Relaxed structures from a DFT study of these cases:
- (1-ethyl-1,4-cyclohexadiene)(ethylbenzene)ruthenium adsorbed on a full inhibitor layer of trimethoxy(propyl)silane (bound by Si(nPr)(OMe)3 + H* → SiC5H13O2* + CH4O; 2.8 per nm²) on amorphous SiO2 with 4.1 OH per nm²
- the reaction [C5H13O2Si]* + Ru(PhEt)(Et-chd) → [C5H13O2Si]Ru(PhEt)* + Et-chd (Ru(PhEt)(Et-chd) = (1-ethyl-1,4-cyclohexadiene)(ethylbenzene)ruthenium) at a full inhibitor layer of trimethoxy(propyl)silane (bound by Si(nPr)(OMe)3 + H* → SiC5H13O2* + CH4O; 2.8 per nm²) on amorphous SiO2 with 4.1 OH per nm²
- the reaction Ru(PhEt)(Et-chd) → Ru(PhEt)* + Et-chd (Ru(PhEt)(Et-chd) = (1-ethyl-1,4-cyclohexadiene)(ethylbenzene)ruthenium) at a full inhibitor layer of trimethoxy(propyl)silane (bound by Si(nPr)(OMe)3 + H* → SiC5H13O2* + CH4O; 2.8 per nm²) on amorphous SiO2 with 4.1 OH per nm²
- the reaction O-H* + Ru(PhEt)(Et-chd) → O-Ru(PhEt)(Et-chd·H)* (Ru(PhEt)(Et-chd) = (1-ethyl-1,4-cyclohexadiene)(ethylbenzene)ruthenium) at a full inhibitor layer of trimethoxy(propyl)silane (bound by Si(nPr)(OMe)3 + H* → SiC5H13O2* + CH4O; 2.8 per nm²) on amorphous SiO2 with 4.1 OH per nm²
- (1-ethyl-1,4-cyclohexadiene)(ethylbenzene)ruthenium adsorbed on a full inhibitor layer of trimethoxy(propyl)silane (bound by Si(nPr)(OMe)3 + H* → SiC5H13O2* + CH4O; 2.8 per nm²), less one molecule per cell, on amorphous SiO2 with 4.1 OH per nm²
- the reaction O-H* + Ru(PhEt)(Et-chd) → O-Ru(PhEt)(Et-chd·H)* (Ru(PhEt)(Et-chd) = (1-ethyl-1,4-cyclohexadiene)(ethylbenzene)ruthenium) at a full inhibitor layer of trimethoxy(propyl)silane (bound by Si(nPr)(OMe)3 + H* → SiC5H13O2* + CH4O; 2.8 per nm²), less one molecule per cell, on amorphous SiO2 with 4.1 OH per nm²
- the reaction [C5H13O2Si]* + Ru(PhEt)(Et-chd) → [C5H13O2Si]Ru(PhEt)* + Et-chd (Ru(PhEt)(Et-chd) = (1-ethyl-1,4-cyclohexadiene)(ethylbenzene)ruthenium) at a full inhibitor layer of trimethoxy(propyl)silane (bound by Si(nPr)(OMe)3 + H* → SiC5H13O2* + CH4O; 2.8 per nm²), less one molecule per cell, on amorphous SiO2 with 4.1 OH per nm²
- the reaction Ru(PhEt)(Et-chd) → Ru(PhEt)* + Et-chd (Ru(PhEt)(Et-chd) = (1-ethyl-1,4-cyclohexadiene)(ethylbenzene)ruthenium) at a full inhibitor layer of trimethoxy(propyl)silane (bound by Si(nPr)(OMe)3 + H* → SiC5H13O2* + CH4O; 2.8 per nm²), less one molecule per cell, on amorphous SiO2 with 4.1 OH per nm²

They can include metastable forms and reference structures, such as a clean host or a free molecule. Learned potentials proposed many of the starting structures, and made any amorphous part.

A slab (C31H70O66RuSi32), relaxed in r2SCAN+rVV10 with the first 34 atoms held:
200
Lattice="12.0481 0 0 -0.1842 12.0409 0 0 0 32.5" pbc="T T F"
H 6.495 8.504 6
H 1.397 2.37 6.221
H 5.891 4.253 6.189
H 11.44 11.547 6.236
O 0.269 11.591 6.618
O 0.771 2.226 6.933
O 8.161 3.645 7.092
H 10.633 4.226 7.212
Si 6.606 3.958 7.436
Si 6.571 8.685 7.449
Si 0.771 0.764 7.654
O 7.192 10.182 7.744
H 2.94 4.14 7.884
Si 9.444 3.98 8.027
O 5.941 2.668 8.148
O 7.549 7.546 8.092
O 5.076 8.57 8.086
O 2.237 0.405 8.21
O 6.488 5.182 8.481
O 9.145 0.083 8.704
O 11.695 0.874 8.784
O 9.067 5.368 8.81
O 3.884 10.753 8.875
O 9.703 2.679 8.951
Si 7.654 6.183 8.968
Si 7.948 10.878 9.001
Si 3.326 0.06 9.347
Si 10.2 1.178 9.301
Si 4.285 9.267 9.312
O 8.806 9.659 9.647
O 2.968 8.441 9.835
O 6.863 11.426 10.101
O 5.329 9.28 10.562
O 2.308 11.819 10.685
Si 3.02 4.309 9.333
O 3.022 5.902 9.5
O 4.474 1.163 9.666
Si 5.372 2.514 9.669
O 4.381 3.74 9.992
O 1.794 3.626 10.148
O 7.288 6.477 10.511
Si 2.84 7.036 10.606
O 6.554 2.638 10.789
O 10.341 1.081 10.9
Si 9.196 9.463 11.213
O 1.404 6.792 11.333
O 10.681 10.002 11.459
O 11.74 3.264 11.56
O 4.111 7.069 11.629
Si 1.307 3.335 11.665
O 9.002 7.951 11.73
Si 7.12 11.474 11.718
O 9.076 3.153 11.847
Si 10.49 2.316 11.936
Si 4.968 8.431 11.929
O 7.949 0.86 12.029
Si 7.602 2.428 12.017
Si 7.647 7.082 11.962
Si 1.976 0.325 12.103
O 8.191 10.351 12.102
O 1.991 1.953 12.197
O 0.276 11.89 12.258
O 6.401 7.986 12.529
O 1.716 4.573 12.664
Si 11.442 10.635 12.731
Si 1.177 6.11 12.801
O 5.913 11.267 12.783
O 3.992 9.322 12.865
O 7.912 5.919 13.023
O 0.381 9.424 13.17
O 2.679 11.662 13.256
O 10.791 1.791 13.421
O 7.096 2.798 13.497
O 11.735 6.069 13.451
H 9.351 3.929 13.606
O 1.938 7.185 13.774
Si 3.326 10.344 13.935
O 10.425 11.231 13.855
Si 1.144 8.534 14.282
Si 5.919 11.353 14.428
Si 10.294 0.677 14.493
O 9.358 4.308 14.495
Si 8.529 5.701 14.519
H 4.913 7.83 14.74
O 8.753 1.011 14.775
H 1.615 2.348 14.836
H 4.458 2.291 14.847
O 9.626 6.903 14.776
O 6.258 0.813 14.908
Si 7.418 1.968 14.915
Si 11.203 6.62 14.914
O 2.289 9.505 14.864
O 4.459 10.864 14.939
O 6.963 10.352 15.147
H 0.128 3.236 15.28
O -0.019 8.001 15.269
H 9.379 9.279 15.39
H 4.99 4.629 15.484
C 1.121 2.933 15.618
O 7.42 5.747 15.672
H 1.719 3.827 15.802
C 4.976 7.732 15.824
O 11.096 0.798 15.874
C 4.314 2.602 15.871
H 7.128 6.641 15.956
O 11.507 5.633 16.15
H 4.746 6.702 16.089
O 7.351 2.902 16.163
C 4.565 3.961 16.223
O 6.299 8.021 16.275
H 4.242 8.392 16.289
C 9.528 9.572 16.427
H 9.85 10.612 16.458
H 3.765 0.646 16.564
H 2.097 6.508 16.611
Si 6.847 9.55 16.574
O 1.047 11.578 16.624
C 3.958 1.677 16.831
O 1.04 2.199 16.835
H 10.299 8.946 16.87
Si 0.241 0.791 16.98
O 8.331 9.42 17.197
H 0.705 9.619 17.212
H 2.383 10.19 17.309
H 9.352 2.19 17.541
C 4.371 4.402 17.532
H 4.68 10.196 17.507
C 1.34 10.474 17.462
H 8.592 4.383 17.641
C 1.827 6.231 17.638
Ru 5.887 2.833 17.667
Si -0.001 5.931 17.668
H 2.272 5.244 17.789
H 4.545 5.436 17.787
C 5.713 10.248 17.867
H 7.53 0.604 17.955
H 5.908 11.309 18.044
C 3.874 2.089 18.199
H 9.316 6.826 18.242
O 11.363 7.263 18.325
C 8.777 2.38 18.446
H 3.507 7.351 18.402
H 9.561 11.779 18.385
C 7.513 1.562 18.466
C 4.012 3.463 18.541
O 11.594 4.585 18.469
H 6.871 6.082 18.5
H 1.986 8.214 18.468
H 1.196 10.711 18.521
C 8.466 3.876 18.599
C 2.439 7.232 18.623
C 11.673 0.649 18.723
H 10.829 10.624 18.695
H 2.457 0.701 18.818
C 10.063 7.27 18.907
H 11.273 1.63 18.985
H 5.701 8.378 18.952
C 10.447 11.603 19.002
H 4.084 0.179 19.101
C 7.042 4.019 19.077
H 9.777 8.304 19.099
C 3.427 1.048 19.186
C 5.857 9.441 19.169
H 9.379 2.044 19.298
H 9.164 4.332 19.313
H 0.486 0.507 19.388
C 6.631 5.453 19.366
C 6.575 1.801 19.471
H 5.549 5.522 19.519
H 6.886 9.523 19.532
H 3.878 3.792 19.564
H 5.897 1.023 19.803
H 0.96 3.857 19.793
C -0.066 4.244 19.781
H 10.072 6.718 19.848
H 3.854 9.822 19.912
H 11.312 3.464 20.145
C 2.282 6.845 20.087
C 6.794 3.065 20.253
H 2.673 5.841 20.277
C 4.889 9.872 20.263
H 1.231 6.856 20.382
H 11.92 5.094 20.469
C 10.038 11.537 20.467
C 3.283 1.474 20.637
H 8.364 5.89 20.629
C 7.282 6.019 20.633
H 9.287 10.762 20.636
H 5.083 10.9 20.581
H 2.535 2.262 20.748
H 7.073 7.087 20.734
H 2.817 7.539 20.737
H 9.799 0.448 20.802
H 5.897 3.349 20.809
H 7.628 3.01 20.977
H 4.221 1.842 21.056
H 4.976 9.232 21.144
H 10.899 11.317 21.104
H 2.959 0.627 21.245
H 6.897 5.519 21.524

A slab (C23H58O66RuSi32), relaxed in r2SCAN+rVV10 with the first 34 atoms held:
180
Lattice="12.0481 0 0 -0.1842 12.0409 0 0 0 32.5" pbc="T T F"
H 6.495 8.504 6
H 1.397 2.37 6.221
H 5.891 4.253 6.189
H 11.44 11.547 6.236
O 0.269 11.591 6.618
O 0.771 2.226 6.933
O 8.161 3.645 7.092
H 10.633 4.226 7.212
Si 6.606 3.958 7.436
Si 6.571 8.685 7.449
Si 0.771 0.764 7.654
O 7.192 10.182 7.744
H 2.94 4.14 7.884
Si 9.444 3.98 8.027
O 5.941 2.668 8.148
O 7.549 7.546 8.092
O 5.076 8.57 8.086
O 2.237 0.405 8.21
O 6.488 5.182 8.481
O 9.145 0.083 8.704
O 11.695 0.874 8.784
O 9.067 5.368 8.81
O 3.884 10.753 8.875
O 9.703 2.679 8.951
Si 7.654 6.183 8.968
Si 7.948 10.878 9.001
Si 3.326 0.06 9.347
Si 10.2 1.178 9.301
Si 4.285 9.267 9.312
O 8.806 9.659 9.647
O 2.968 8.441 9.835
O 6.863 11.426 10.101
O 5.329 9.28 10.562
O 2.308 11.819 10.685
Si 3.019 4.308 9.33
O 3.009 5.899 9.5
O 4.473 1.164 9.664
Si 5.364 2.516 9.662
O 4.385 3.747 9.99
O 1.799 3.601 10.13
O 7.301 6.462 10.518
Si 2.834 7.036 10.605
O 6.558 2.635 10.771
O 10.348 1.085 10.899
Si 9.191 9.47 11.219
O 1.394 6.801 11.326
O 11.744 3.28 11.539
O 10.667 10.019 11.489
O 4.108 7.064 11.622
Si 1.315 3.33 11.652
O 9.008 7.954 11.727
Si 7.112 11.478 11.719
O 9.076 3.162 11.832
Si 10.5 2.329 11.918
Si 4.967 8.423 11.931
O 7.972 0.859 12.016
Si 7.612 2.421 11.98
Si 7.654 7.088 11.963
Si 1.98 0.312 12.112
O 8.164 10.339 12.102
O 1.977 1.942 12.19
O 0.286 11.862 12.283
O 6.401 7.976 12.522
O 1.738 4.579 12.626
Si 1.184 6.11 12.794
Si 11.428 10.632 12.774
O 5.906 11.336 12.794
O 4.007 9.311 12.881
O 7.937 5.946 13.048
O 0.31 9.399 13.259
O 2.692 11.642 13.252
O 10.79 1.823 13.406
O 7.076 2.771 13.467
O 11.751 6.037 13.459
H 9.381 3.891 13.564
O 1.939 7.19 13.762
O 10.41 11.27 13.874
Si 3.328 10.327 13.95
Si 1.135 8.512 14.333
Si 5.921 11.334 14.445
Si 10.331 0.722 14.506
O 9.331 4.229 14.468
Si 8.587 5.668 14.509
O 8.773 1.048 14.783
Si 7.407 1.91 14.83
H 0.779 3.065 14.758
O 9.682 6.823 14.849
H 2.283 2.116 14.935
H 4.557 7.393 14.939
O 2.285 9.498 14.879
O 4.468 10.841 14.948
O 6.246 0.798 14.993
Si 11.266 6.531 14.963
O 7.001 10.309 15.057
O 0.027 7.911 15.343
C 1.629 2.853 15.413
H 2.193 3.776 15.557
H 9.966 9.626 15.645
O 7.475 5.55 15.679
O 11.163 0.901 15.85
H 7.034 6.396 15.942
H 7.301 3.879 16.042
C 4.848 7.598 15.971
O 6.249 7.873 16.031
O 7.257 2.897 16.109
O 11.609 5.464 16.118
H 4.259 8.437 16.346
Si 6.926 9.341 16.395
H 4.638 6.717 16.581
O 1.096 11.756 16.574
O 1.181 2.404 16.681
C 9.582 9.713 16.66
O 8.42 8.901 16.807
Si 0.347 1.026 16.913
H 9.362 10.765 16.873
H 2.107 6.242 16.985
H 2.653 10.543 17.097
H 3.199 0.239 17.21
H 10.335 9.35 17.358
H 4.973 10.428 17.374
C 2.249 11.515 17.375
H 1.146 8.54 17.646
Si 11.898 5.796 17.71
C 5.97 10.166 17.746
H 8.938 6.203 17.926
C 1.586 6.434 17.932
Ru 7.115 1.976 18.045
H 6.455 11.13 17.978
O 10.866 6.96 18.213
H 2.785 8.211 18.18
C 1.739 7.916 18.322
H 1.997 11.493 18.442
O 11.587 4.405 18.503
C 11.857 1.028 18.676
H 2.1 5.809 18.673
C 9.547 6.697 18.688
H 5.55 8.285 18.749
H 11.143 1.845 18.817
H 11.66 10.898 18.795
H 9.085 7.653 18.929
H 10.076 11.636 18.857
C 5.841 9.309 19.015
H 8.865 3.899 19.078
C 11.105 11.747 19.21
H 0.696 1.314 19.257
C 7.981 3.337 19.369
H 6.821 9.224 19.495
H 3.832 9.922 19.539
H 4.863 1.341 19.635
H 3.603 3.607 19.616
H 9.577 6.069 19.583
C 5.786 1.92 19.667
H 4.526 5.947 19.734
C 8.189 1.961 19.787
C 6.805 4.07 19.841
C 1.34 8.211 19.762
H 9.174 1.521 19.883
C 11.882 4.31 19.891
H 0.293 7.958 19.937
C 7.004 1.204 19.972
C 5.666 3.351 19.989
H 0.786 3.792 20.037
H 6.852 5.14 20.021
H 1.469 9.27 19.996
C 4.822 9.87 19.999
H 7.027 0.151 20.223
H 5.09 10.88 20.315
H 11.089 3.737 20.378
C 4.329 3.888 20.394
H 11.941 5.294 20.372
H 1.957 7.642 20.463
C 4.268 5.388 20.637
C 11.138 11.664 20.731
H 3.265 5.689 20.943
H 4.74 9.246 20.892
H 10.696 10.732 21.09
H 0.119 11.709 21.1
H 10.773 0.451 21.186
H 3.996 3.354 21.294
H 4.961 5.689 21.425

A slab (C15H48O66Si32), relaxed in r2SCAN+rVV10 with the first 34 atoms held:
161
Lattice="12.0481 0 0 -0.1842 12.0409 0 0 0 30" pbc="T T F"
H 6.495 8.504 6
H 1.397 2.37 6.221
H 5.891 4.253 6.189
H 11.44 11.547 6.235
O 0.269 11.591 6.618
O 0.771 2.226 6.933
O 8.161 3.645 7.092
H 10.633 4.226 7.212
Si 6.606 3.958 7.436
Si 6.571 8.685 7.449
Si 0.771 0.764 7.654
O 7.192 10.182 7.744
H 2.94 4.14 7.884
Si 9.444 3.98 8.027
O 5.941 2.668 8.148
O 7.549 7.546 8.092
O 5.076 8.57 8.086
O 2.237 0.405 8.21
O 6.488 5.182 8.481
O 9.145 0.083 8.704
O 11.695 0.874 8.784
O 9.067 5.368 8.81
O 3.884 10.753 8.875
O 9.703 2.679 8.951
Si 7.654 6.183 8.968
Si 7.948 10.878 9.001
Si 3.326 0.06 9.346
Si 10.2 1.178 9.301
Si 4.285 9.267 9.312
O 8.806 9.659 9.647
O 2.968 8.441 9.835
O 6.863 11.426 10.101
O 5.329 9.28 10.562
O 2.308 11.819 10.685
Si 3.017 4.306 9.329
O 3.03 5.9 9.478
O 4.475 1.16 9.664
Si 5.365 2.514 9.663
O 4.377 3.738 9.992
O 1.79 3.62 10.139
O 7.315 6.461 10.522
Si 2.848 7.028 10.59
O 6.557 2.638 10.771
O 10.344 1.086 10.901
Si 9.2 9.478 11.215
O 1.406 6.781 11.299
O 10.676 10.034 11.477
O 11.746 3.26 11.571
O 4.123 7.053 11.607
Si 1.317 3.33 11.662
O 9.022 7.963 11.728
Si 7.113 11.478 11.721
O 9.069 3.161 11.842
Si 10.488 2.32 11.936
Si 4.976 8.414 11.923
O 7.957 0.865 12.024
Si 7.599 2.429 11.994
Si 7.673 7.09 11.965
Si 1.983 0.312 12.111
O 8.174 10.346 12.1
O 1.995 1.942 12.186
O 0.284 11.879 12.313
O 6.412 7.974 12.518
O 1.738 4.576 12.642
Si 1.192 6.114 12.773
Si 11.414 10.644 12.779
O 5.916 11.31 12.804
O 4.009 9.298 12.869
O 7.974 5.962 13.059
O 2.703 11.628 13.237
O 0.299 9.414 13.265
O 10.747 1.806 13.43
O 11.749 6.065 13.415
O 7.056 2.799 13.47
H 9.338 3.862 13.596
O 1.945 7.205 13.73
Si 3.341 10.317 13.939
O 10.367 11.259 13.867
Si 1.139 8.516 14.317
Si 10.25 0.701 14.511
O 9.308 4.217 14.494
Si 8.597 5.672 14.529
Si 5.914 11.365 14.454
O 8.7 1.047 14.794
H 1.731 1.152 14.826
H 1.181 2.847 14.762
H 5.008 8.005 14.783
Si 7.345 1.958 14.865
Si 11.317 6.509 14.948
O 9.725 6.786 14.9
O 2.288 9.501 14.87
O 4.47 10.832 14.944
O 6.177 0.841 14.96
O 7.009 10.396 15.136
C 1.767 2.121 15.332
O 0.049 7.901 15.336
H 2.809 2.444 15.369
H 9.588 9.331 15.541
O 7.473 5.631 15.69
C 5.141 7.734 15.83
O 11.055 0.837 15.88
H 2.287 4.684 15.927
H 4.991 6.662 15.936
O 11.745 5.401 16.027
H 7.189 6.504 16.046
H 7.27 3.85 16.092
O 7.217 2.883 16.162
H 4.738 4.503 16.244
O 6.474 8.036 16.261
H 4.401 8.262 16.437
H 2.861 6.169 16.635
C 9.678 9.404 16.626
Si 6.948 9.595 16.583
O 1.257 2.028 16.658
C 2.722 5.1 16.839
O 0.723 11.42 16.832
H 10.283 10.279 16.87
Si 0.181 0.847 17.005
H 10.168 8.511 17.01
C 4.069 4.439 17.106
H 9.379 3.922 17.222
H 2.309 10.194 17.232
H 3.933 3.379 17.335
O 8.405 9.528 17.252
H 4.788 10.422 17.413
H 2.682 11.923 17.351
H 9.149 0.315 17.575
C 1.923 11.159 17.555
Si 0.006 5.448 17.654
C 5.816 10.432 17.788
H 6.112 11.489 17.788
H 1.591 7.768 17.929
H 0.242 8.914 17.864
C 1.74 4.912 18.001
H 4.574 4.897 17.961
H 9.247 5.508 18.033
C 9.611 4.48 18.132
O 11.722 6.964 18.174
H 1.69 3.848 18.251
O 11.012 4.443 18.386
C 0.611 8.012 18.355
H 1.736 11.125 18.634
C 9.167 0.466 18.656
C 11.631 1.133 18.724
H 5.685 7.759 18.744
H 8.869 1.501 18.844
H 11.302 2.174 18.805
H 2.108 5.425 18.897
H 9.099 4.013 18.974
H 4.138 8.561 19.036
H 10.635 11.18 19.054
H 8.23 11.85 19.094
C 10.543 0.182 19.247
C 5.857 9.876 19.22
H 0.477 1.065 19.358
H 0.736 8.21 19.423
C 5.185 8.513 19.355
H 6.894 9.806 19.56
H 5.36 10.586 19.889
H 10.485 0.278 20.336
H 5.2 8.167 20.389

A slab (C15H48O66Si32), relaxed in r2SCAN+rVV10 with the first 34 atoms held:
161
Lattice="12.0481 0 0 -0.1842 12.0409 0 0 0 30" pbc="T T F"
H 6.495 8.504 6
H 1.397 2.37 6.221
H 5.891 4.253 6.189
H 11.44 11.547 6.235
O 0.269 11.591 6.618
O 0.771 2.226 6.933
O 8.161 3.645 7.092
H 10.633 4.226 7.212
Si 6.606 3.958 7.436
Si 6.571 8.685 7.449
Si 0.771 0.764 7.654
O 7.192 10.182 7.744
H 2.94 4.14 7.884
Si 9.444 3.98 8.027
O 5.941 2.668 8.148
O 7.549 7.546 8.092
O 5.076 8.57 8.086
O 2.237 0.405 8.21
O 6.488 5.182 8.481
O 9.145 0.083 8.704
O 11.695 0.874 8.784
O 9.067 5.368 8.81
O 3.884 10.753 8.875
O 9.703 2.679 8.951
Si 7.654 6.183 8.968
Si 7.948 10.878 9.001
Si 3.326 0.06 9.346
Si 10.2 1.178 9.301
Si 4.285 9.267 9.312
O 8.806 9.659 9.647
O 2.968 8.441 9.835
O 6.863 11.426 10.101
O 5.329 9.28 10.562
O 2.308 11.819 10.685
Si 3.025 4.301 9.329
O 3.039 5.895 9.469
O 4.474 1.16 9.662
Si 5.369 2.509 9.665
O 4.387 3.739 9.994
O 1.804 3.607 10.142
O 7.313 6.459 10.522
Si 2.852 7.024 10.579
O 6.556 2.615 10.781
O 10.344 1.09 10.902
Si 9.195 9.474 11.215
O 1.403 6.778 11.271
O 11.741 3.272 11.547
O 10.665 10.044 11.477
O 4.123 7.046 11.6
Si 1.312 3.329 11.661
O 9.025 7.958 11.724
Si 7.108 11.471 11.719
O 9.058 3.158 11.848
Si 10.487 2.333 11.928
Si 4.978 8.405 11.922
O 7.97 0.846 12.041
Si 7.597 2.409 12.005
Si 7.674 7.089 11.962
Si 1.986 0.309 12.116
O 8.157 10.328 12.1
O 1.975 1.94 12.206
O 0.296 11.857 12.323
O 6.413 7.969 12.517
O 1.726 4.583 12.633
Si 1.178 6.122 12.747
Si 11.399 10.645 12.785
O 5.894 11.317 12.783
O 4.012 9.274 12.88
O 7.971 5.965 13.059
O 2.72 11.626 13.232
O 0.232 9.394 13.305
O 10.764 1.835 13.424
O 11.727 6.084 13.368
O 7.052 2.761 13.484
H 9.296 3.869 13.597
O 1.928 7.22 13.698
Si 3.338 10.302 13.932
O 10.354 11.29 13.852
Si 1.113 8.506 14.329
Si 5.918 11.324 14.433
Si 10.295 0.731 14.513
O 9.263 4.212 14.5
Si 8.569 5.676 14.54
O 8.757 1.083 14.856
Si 7.365 1.94 14.886
Si 11.309 6.471 14.919
O 9.721 6.767 14.909
O 2.261 9.511 14.857
O 4.471 10.81 14.943
O 6.239 0.778 14.988
O 7.001 10.296 15.044
H 4.644 4.593 15.227
H 4.311 7.453 15.262
H 9.788 9.296 15.313
H 2.354 1.807 15.437
H 2.154 4.262 15.352
O 0.066 7.834 15.361
O 7.427 5.632 15.679
H 2.368 0.059 15.753
O 11.183 0.869 15.837
O 11.715 5.301 15.93
H 2.628 5.845 15.899
H 6.963 6.466 15.92
H 7.214 3.838 16.086
C 2.438 1.045 16.217
O 7.198 2.87 16.175
C 4.142 4.338 16.163
C 2.685 4.782 16.156
C 4.687 7.788 16.231
O 6.104 7.959 16.153
H 4.228 3.26 16.302
Si 6.906 9.376 16.411
C 9.564 9.531 16.35
H 9.446 10.613 16.447
H 4.185 8.717 16.504
H 3.413 1.134 16.698
H 9.892 3.121 16.793
O 8.389 8.845 16.772
O 0.187 10.845 16.783
H 4.699 4.805 16.98
H 4.463 7.028 16.98
H 10.391 9.213 16.976
Si 0.027 0.377 17.112
O 1.42 1.22 17.196
C 1.963 4.535 17.489
H 9.378 4.655 17.515
Si 0.192 5.065 17.477
H 0.849 9.029 17.47
H 2.063 10.329 17.518
H 5.1 10.644 17.463
H 1.996 3.471 17.74
C 9.911 3.718 17.705
C 1.006 10.089 17.672
C 6.11 10.35 17.771
H 10.158 7.09 17.85
H 6.66 11.294 17.883
H 9.166 0.611 17.972
O 11.254 3.944 18.128
H 2.481 5.066 18.296
O 0.068 6.479 18.293
H 9.387 3.181 18.497
H 9.513 11.116 18.629
C 11.197 0.636 18.715
C 10.853 6.998 18.693
H 0.753 10.284 18.719
C 9.742 0.157 18.787
H 11.255 1.708 18.929
H 5.631 8.613 18.976
H 11.01 7.991 19.115
C 6.054 9.614 19.116
H 11.784 0.153 19.506
H 10.397 6.358 19.454
H 7.073 9.459 19.484
H 4.193 10.468 19.823
C 9.086 0.49 20.121
H 8.05 0.147 20.155
C 5.23 10.364 20.154
H 9.09 1.568 20.302
H 5.623 11.371 20.314
H 9.623 0.018 20.947
H 5.225 9.847 21.115

A slab (C23H58O66RuSi32), relaxed in r2SCAN+rVV10 with the first 34 atoms held:
180
Lattice="12.0481 0 0 -0.1842 12.0409 0 0 0 32.5" pbc="T T F"
H 6.495 8.504 6
H 1.397 2.37 6.221
H 5.891 4.253 6.189
H 11.44 11.547 6.236
O 0.269 11.591 6.618
O 0.771 2.226 6.933
O 8.161 3.645 7.092
H 10.633 4.226 7.212
Si 6.606 3.958 7.436
Si 6.571 8.685 7.449
Si 0.771 0.764 7.654
O 7.192 10.182 7.744
H 2.94 4.14 7.884
Si 9.444 3.98 8.027
O 5.941 2.668 8.148
O 7.549 7.546 8.092
O 5.076 8.57 8.086
O 2.237 0.405 8.21
O 6.488 5.182 8.481
O 9.145 0.083 8.704
O 11.695 0.874 8.784
O 9.067 5.368 8.81
O 3.884 10.753 8.875
O 9.703 2.679 8.951
Si 7.654 6.183 8.968
Si 7.948 10.878 9.001
Si 3.326 0.06 9.347
Si 10.2 1.178 9.301
Si 4.285 9.267 9.312
O 8.806 9.659 9.647
O 2.968 8.441 9.835
O 6.863 11.426 10.101
O 5.329 9.28 10.562
O 2.308 11.819 10.685
Si 3.013 4.303 9.33
O 3.023 5.897 9.484
O 4.476 1.16 9.663
Si 5.363 2.514 9.662
O 4.375 3.737 9.993
O 1.785 3.608 10.132
O 7.325 6.456 10.527
Si 2.844 7.029 10.592
O 6.56 2.636 10.765
O 10.349 1.087 10.901
Si 9.208 9.484 11.213
O 1.404 6.779 11.307
O 10.683 10.042 11.473
O 11.754 3.258 11.594
O 4.122 7.054 11.607
Si 1.326 3.326 11.662
O 9.035 7.969 11.719
Si 7.114 11.475 11.721
O 9.072 3.155 11.843
Si 10.494 2.314 11.945
Si 4.977 8.414 11.921
O 7.963 0.86 12.019
Si 7.6 2.421 11.987
Si 7.687 7.1 11.964
Si 1.984 0.312 12.113
O 8.179 10.346 12.1
O 2.002 1.94 12.19
O 0.285 11.882 12.318
O 6.417 7.975 12.511
O 1.775 4.57 12.628
Si 1.216 6.101 12.783
Si 11.424 10.64 12.779
O 5.92 11.31 12.805
O 4.013 9.305 12.865
O 8.017 6 13.077
O 0.316 9.409 13.25
O 2.702 11.637 13.244
O 10.746 1.786 13.436
O 7.049 2.791 13.459
H 9.272 3.873 13.511
O 11.794 6.017 13.464
O 1.972 7.204 13.724
Si 3.342 10.322 13.936
O 10.373 11.241 13.872
Si 1.155 8.512 14.304
O 9.296 4.185 14.428
Si 10.242 0.681 14.514
Si 8.636 5.659 14.536
Si 5.913 11.366 14.456
H 0.883 2.762 14.727
H 5.209 8.187 14.737
O 8.693 1.037 14.792
Si 7.342 1.956 14.856
O 2.297 9.5 14.867
O 4.467 10.84 14.944
O 6.174 0.842 14.961
H 2.203 1.595 15.033
Si 11.399 6.462 15.011
O 9.798 6.7 14.984
O 7.002 10.393 15.14
O 0.074 7.902 15.327
C 1.668 2.465 15.428
H 2.374 3.29 15.529
H 9.542 9.241 15.537
O 7.486 5.628 15.678
H 5.09 6.727 15.723
C 5.243 7.804 15.754
O 11.029 0.815 15.897
H 7.251 3.854 16.074
O 11.92 5.389 16.09
H 7.262 6.49 16.093
O 7.22 2.886 16.151
O 6.529 8.063 16.336
H 4.446 8.263 16.344
H 2.749 5.418 16.368
H 10.28 3.351 16.558
C 9.674 9.341 16.616
Si 6.976 9.641 16.615
O 1.112 2.192 16.708
H 10.388 10.147 16.803
O 0.836 11.541 16.753
Si 0.176 0.888 16.998
H 10.06 8.411 17.024
H 9.137 4.608 17.112
H 2.517 10.43 17.083
H 5.09 5.336 17.324
O 8.444 9.654 17.269
C 9.838 3.837 17.426
C 2.914 5.57 17.441
H 4.846 10.592 17.386
H 2.885 0.109 17.472
C 2.015 11.296 17.512
H 2.97 6.655 17.587
H 1.159 8.432 17.58
H 4.214 3.852 17.693
H 9.096 0.446 17.827
Si 0.023 5.484 17.766
C 5.851 10.501 17.808
C 4.232 4.931 17.866
O 11.654 7.121 17.934
H 6.234 11.528 17.871
H 9.312 3.109 18.039
H 1.75 3.9 18.16
O 10.866 4.428 18.238
C 1.743 4.993 18.246
C 0.508 8.123 18.401
H 5.269 7.846 18.618
H 1.774 11.084 18.559
H -0.085 8.978 18.726
C 11.677 1.04 18.757
C 9.229 0.342 18.907
H 11.309 2.055 18.942
H 4.409 5.091 18.933
H 3.871 8.872 18.948
H 10.73 11.046 18.871
H 7.134 4.743 19.063
H 1.095 7.75 19.246
C 5.773 9.881 19.214
H 0.561 0.972 19.334
H 1.876 5.216 19.308
C 4.891 8.638 19.269
H 8.359 11.608 19.252
C 10.484 12.038 19.266
H 8.936 1.287 19.372
H 7.44 7.226 19.392
Ru 10.426 6.17 19.496
H 6.776 9.635 19.575
H 9.288 8.881 19.795
H 5.376 10.627 19.909
H 8.055 3.592 20.019
C 8.301 6.967 19.997
C 7.535 4.553 20.064
C 9.332 7.899 20.256
H 4.839 8.235 20.282
C 8.515 5.634 20.428
H 10.567 11.956 20.354
H 5.691 3.671 20.808
C 6.39 4.466 21.075
H 5.839 5.408 21.114
C 10.434 7.589 21.12
C 9.622 5.314 21.29
H 11.185 8.348 21.31
H 9.744 4.285 21.613
C 10.57 6.295 21.684
H 6.772 4.264 22.078
H 11.367 6.061 22.378
